Relaxed crystal structures

Zn7Ga2 (P-31m), relaxed in r2SCAN:
{"group": "P-31m", "cell": {"a": 4.952, "c": 6.391}, "sites": [["Zn", "1a", 0, 0, 0], ["Zn", "6k", 0.3292, 0, 0.3376], ["Ga", "2c", "1/3", "2/3", 0]]}

Ir4Zn3Ga (Im-3m), relaxed in r2SCAN:
{"group": "Im-3m", "cell": {"a": 6.011}, "sites": [["Ga", "2a", 0, 0, 0], ["Zn", "6b", 0, 0.5, 0.5], ["Ir", "8c", 0.25, 0.25, 0.25]]}

Zn8FeGa3O9N3 (P1), relaxed in r2SCAN:
{"group": "P1", "cell": {"a": 6.452, "b": 8.531, "c": 5.235, "alpha": 90.07, "beta": 89.99, "gamma": 79.08}, "sites": [["Fe", "1a", 0.3862, 0.4565, 0.485], ["Ga", "1a", 0.8875, 0.4492, 0.4985], ["Ga", "1a", 0.1033, 0.5535, 0.0059], ["Ga", "1a", 0.6198, 0.554, 0.0061], ["Zn", "1a", 0.9424, 0.2292, 0.003], ["Zn", "1a", 0.4448, 0.2212, 0.0129], ["Zn", "1a", 0.0577, 0.77, 0.4986], ["Zn", "1a", 0.5571, 0.7716, 0.4983], ["Zn", "1a", 0.7782, 0.8886, 0.0118], ["Zn", "1a", 0.2773, 0.8894, 0.0119], ["Zn", "1a", 0.2219, 0.1119, 0.5108], ["Zn", "1a", 0.7216, 0.1122, 0.5109], ["N", "1a", 0.887, 0.4515, 0.8663], ["O", "1a", 0.3865, 0.4552, 0.8909], ["N", "1a", 0.1053, 0.5492, 0.3671], ["N", "1a", 0.6198, 0.5504, 0.3675], ["O", "1a", 0.9425, 0.2293, 0.3895], ["O", "1a", 0.4444, 0.2211, 0.39], ["O", "1a", 0.0595, 0.7688, 0.8882], ["O", "1a", 0.5561, 0.7694, 0.8882], ["O", "1a", 0.7783, 0.8916, 0.3894], ["O", "1a", 0.2763, 0.8907, 0.3894], ["O", "1a", 0.2224, 0.1105, 0.8902], ["O", "1a", 0.7224, 0.1098, 0.8904]]}

Zn8Ga3CrO8N4 (P1), relaxed in r2SCAN:
{"group": "P1", "cell": {"a": 6.402, "b": 8.594, "c": 5.202, "alpha": 89.13, "beta": 89.91, "gamma": 79.08}, "sites": [["Cr", "1a", 0.3916, 0.442, 0.4976], ["Ga", "1a", 0.8881, 0.449, 0.5047], ["Ga", "1a", 0.1127, 0.551, 0.0024], ["Ga", "1a", 0.6129, 0.5522, 0.0031], ["Zn", "1a", 0.9415, 0.2304, -0.0011], ["Zn", "1a", 0.4416, 0.2295, -0.0113], ["Zn", "1a", 0.0598, 0.7657, 0.5017], ["Zn", "1a", 0.5569, 0.7691, 0.5014], ["Zn", "1a", 0.7777, 0.889, 0.0103], ["Zn", "1a", 0.2772, 0.8885, 0.0091], ["Zn", "1a", 0.2195, 0.1073, 0.5043], ["Zn", "1a", 0.7229, 0.1074, 0.5045], ["N", "1a", 0.8874, 0.4538, 0.8739], ["N", "1a", 0.3876, 0.4571, 0.8686], ["N", "1a", 0.1154, 0.5462, 0.3738], ["N", "1a", 0.6124, 0.5495, 0.3748], ["O", "1a", 0.9399, 0.2317, 0.39], ["O", "1a", 0.4428, 0.2175, 0.3731], ["O", "1a", 0.0574, 0.7696, 0.8913], ["O", "1a", 0.558, 0.7708, 0.8911], ["O", "1a", 0.7793, 0.8892, 0.3904], ["O", "1a", 0.2756, 0.8891, 0.3893], ["O", "1a", 0.2208, 0.1082, 0.8849], ["O", "1a", 0.7243, 0.1084, 0.8853]]}

Li2Ir2Zn3Ga (Pn-3m), relaxed in r2SCAN:
{"group": "Pn-3m", "origin": 1, "cell": {"a": 5.99}, "sites": [["Ga", "2a", 0, 0, 0], ["Zn", "6d", 0, 0.5, 0.5], ["Ir", "4b", 0.25, 0.25, 0.25], ["Li", "4c", 0.75, 0.75, 0.75]]}
